Relaxed structures from a DFT study of the reaction GeCl2(g) → GeCl2* (addition to dangling bonds; the Ge atom bridges the two sites) at two bonded surface atoms (bare Ge and bare Ge) on otherwise H-covered Si(110)

They can include metastable forms and reference structures, such as a clean host or a free molecule. Learned potentials proposed many of the starting structures, and made any amorphous part.

A slab (Cl2Ge3H22Si58), relaxed in r2SCAN+rVV10 with the first 24 atoms held:
85
Lattice="11.5311 0 0 0 10.8716 0 0 0 25" pbc="T T F"
H 0 0.499 6
H 3.844 0.499 6
H 7.687 0.499 6
H 1.922 3.578 6
H 5.766 3.578 6
H 9.609 3.578 6
H 0 5.934 6
H 3.844 5.934 6
H 7.687 5.934 6
H 1.922 9.014 6
H 5.766 9.014 6
H 9.609 9.014 6
Si 0 1.359 7.217
Si 3.844 1.359 7.217
Si 7.687 1.359 7.217
Si 1.922 2.718 7.217
Si 5.766 2.718 7.217
Si 9.609 2.718 7.217
Si 0 6.795 7.217
Si 3.844 6.795 7.217
Si 7.687 6.795 7.217
Si 1.922 8.154 7.217
Si 5.766 8.154 7.217
Si 9.609 8.154 7.217
Si 0.001 0.003 9.129
Si 3.845 0.002 9.136
Si 7.685 0.005 9.13
Si 1.924 4.074 9.13
Si 5.764 4.071 9.138
Si 9.608 4.073 9.13
Si 3.845 5.432 9.129
Si 7.688 5.43 9.127
Si 11.529 5.427 9.125
Si 1.921 9.516 9.13
Si 5.766 9.515 9.13
Si 9.61 9.523 9.124
Si 3.842 6.799 11.042
Si 7.702 6.804 11.031
Si 11.519 6.793 11.034
Si 1.911 8.141 11.036
Si 5.772 8.147 11.041
Si 9.614 8.167 11.038
Si 3.846 1.357 11.069
Si 7.685 1.36 11.052
Si 11.529 1.357 11.051
Si 1.92 2.714 11.05
Si 5.768 2.725 11.076
Si 9.608 2.717 11.051
Si 1.91 4.106 12.943
Si 3.834 10.777 12.944
Si 7.689 0.005 12.971
Si 5.784 4.133 12.968
Si 9.606 4.068 12.975
Si 11.514 5.448 12.959
Si 3.842 5.453 12.966
Si 7.709 5.463 12.952
Si 1.891 9.473 12.968
Si 5.79 9.484 12.972
Si 9.605 9.509 12.97
Si 11.527 10.87 12.973
Ge 3.874 1.498 14.706
Si 7.692 1.349 14.889
Si 11.522 1.364 14.886
Si 9.6 2.7 14.892
Si 1.866 2.754 14.855
Si 3.845 6.802 14.887
Si 7.698 6.794 14.884
Si 11.522 6.793 14.886
Si 1.914 8.131 14.896
Si 5.776 8.131 14.894
Si 9.61 8.148 14.888
Ge 5.851 2.856 14.979
H 0.025 0.501 16.105
H 7.692 0.456 16.084
H 1.944 3.606 16.08
H 9.605 3.58 16.1
H 3.847 5.906 16.089
H 7.701 5.893 16.079
H 11.511 5.901 16.085
H 1.911 9.03 16.089
H 5.779 9.016 16.096
H 9.616 9.029 16.095
Cl 4.06 0.676 16.863
Ge 5.003 3.182 17.382
Cl 6.876 2.555 18.368

A slab (Cl2Ge3H22Si58), relaxed in r2SCAN+rVV10 with the first 24 atoms held:
85
Lattice="11.5311 0 0 0 10.8716 0 0 0 25" pbc="T T F"
H 0 0.499 6
H 3.844 0.499 6
H 7.687 0.499 6
H 1.922 3.578 6
H 5.766 3.578 6
H 9.609 3.578 6
H 0 5.934 6
H 3.844 5.934 6
H 7.687 5.934 6
H 1.922 9.014 6
H 5.766 9.014 6
H 9.609 9.014 6
Si 0 1.359 7.217
Si 3.844 1.359 7.217
Si 7.687 1.359 7.217
Si 1.922 2.718 7.217
Si 5.766 2.718 7.217
Si 9.609 2.718 7.217
Si 0 6.795 7.217
Si 3.844 6.795 7.217
Si 7.687 6.795 7.217
Si 1.922 8.154 7.217
Si 5.766 8.154 7.217
Si 9.609 8.154 7.217
Si 0.001 0.004 9.13
Si 3.845 0.006 9.138
Si 7.685 0.003 9.13
Si 1.924 4.072 9.131
Si 5.764 4.075 9.136
Si 9.608 4.074 9.129
Si 0 5.425 9.124
Si 3.843 5.434 9.13
Si 7.688 5.432 9.13
Si 1.922 9.518 9.127
Si 5.764 9.516 9.129
Si 9.611 9.521 9.125
Si 7.689 1.364 11.05
Si 3.837 6.802 11.042
Si 7.698 6.807 11.036
Si 11.527 6.781 11.038
Si 1.908 8.144 11.031
Si 5.767 8.149 11.042
Si 9.622 8.156 11.034
Si 0.001 1.361 11.051
Si 3.841 1.352 11.076
Si 1.924 2.718 11.053
Si 5.763 2.721 11.071
Si 9.611 2.72 11.051
Si 5.776 4.174 12.947
Si 7.699 10.843 12.943
Si 0.003 0.009 12.975
Si 1.92 4.072 12.973
Si 9.613 4.079 12.972
Si 0.004 5.44 12.97
Si 3.819 5.465 12.974
Si 7.719 5.476 12.969
Si 1.9 9.486 12.953
Si 5.767 9.497 12.965
Si 9.626 9.502 12.958
Si 3.826 10.816 12.968
Ge 5.735 2.578 14.706
Si 7.744 1.324 14.855
Si 0.009 1.378 14.893
Si 1.919 2.728 14.891
Si 9.619 2.715 14.887
Si 3.833 6.819 14.894
Si 7.695 6.82 14.896
Si 11.528 6.803 14.887
Si 5.764 8.149 14.887
Si 1.91 8.155 14.885
Si 9.617 8.158 14.885
Ge 3.759 1.221 14.983
H 0.004 0.498 16.1
H 7.664 0.471 16.079
H 1.92 3.617 16.088
H 9.582 3.58 16.103
H 3.831 5.934 16.096
H 7.698 5.921 16.089
H 11.518 5.923 16.094
H 5.762 9.046 16.088
H 1.906 9.056 16.08
H 9.63 9.05 16.084
Cl 5.546 3.392 16.869
Ge 4.619 0.89 17.382
Cl 2.752 1.509 18.384

A slab (Cl2Ge3H22Si58), relaxed in r2SCAN+rVV10 with the first 24 atoms held:
85
Lattice="11.5311 0 0 0 10.8716 0 0 0 25" pbc="T T F"
H 0 0.499 6
H 3.844 0.499 6
H 7.687 0.499 6
H 1.922 3.578 6
H 5.766 3.578 6
H 9.609 3.578 6
H 0 5.934 6
H 3.844 5.934 6
H 7.687 5.934 6
H 1.922 9.014 6
H 5.766 9.014 6
H 9.609 9.014 6
Si 0 1.359 7.217
Si 3.844 1.359 7.217
Si 7.687 1.359 7.217
Si 1.922 2.718 7.217
Si 5.766 2.718 7.217
Si 9.609 2.718 7.217
Si 0 6.795 7.217
Si 3.844 6.795 7.217
Si 7.687 6.795 7.217
Si 1.922 8.154 7.217
Si 5.766 8.154 7.217
Si 9.609 8.154 7.217
Si 0.002 0.002 9.128
Si 3.846 0.004 9.137
Si 7.684 0.005 9.129
Si 1.925 4.074 9.128
Si 5.764 4.068 9.145
Si 9.608 4.075 9.128
Si 0 5.427 9.124
Si 3.846 5.431 9.128
Si 7.686 5.43 9.127
Si 1.923 9.517 9.13
Si 5.766 9.515 9.13
Si 9.609 9.522 9.124
Si 7.686 1.361 11.05
Si 11.529 1.359 11.047
Si 1.921 2.716 11.049
Si 9.608 2.718 11.048
Si 3.843 6.795 11.042
Si 7.698 6.803 11.032
Si 11.525 6.792 11.033
Si 1.916 8.144 11.037
Si 5.768 8.147 11.041
Si 9.615 8.159 11.033
Si 3.847 1.359 11.07
Si 5.768 2.727 11.092
Si 1.913 4.102 12.945
Si 5.781 4.136 12.994
Si 9.61 4.074 12.969
Si 11.519 5.449 12.959
Si 3.84 5.458 12.972
Si 7.709 5.463 12.957
Si 1.895 9.482 12.966
Si 5.781 9.485 12.971
Si 9.611 9.5 12.962
Si 3.833 10.796 12.953
Si 7.692 10.857 12.952
Si 11.527 10.868 12.963
Ge 3.872 1.515 14.731
Si 7.685 1.347 14.847
Si 11.522 1.357 14.876
Si 9.599 2.692 14.873
Si 1.855 2.76 14.866
Si 3.84 6.808 14.891
Si 7.699 6.8 14.883
Si 11.527 6.796 14.884
Si 1.914 8.14 14.892
Si 5.774 8.132 14.89
Si 9.614 8.148 14.885
Ge 5.851 2.864 15.023
H 0.015 0.495 16.096
H 7.7 0.478 16.067
H 1.894 3.62 16.081
H 9.587 3.558 16.092
H 3.835 5.914 16.086
H 7.705 5.902 16.08
H 11.518 5.905 16.085
H 1.901 9.039 16.086
H 5.789 9.017 16.092
H 9.621 9.034 16.088
Cl 4.03 0.589 16.858
Ge 5.586 2.617 17.588
Cl 3.952 3.998 18.121
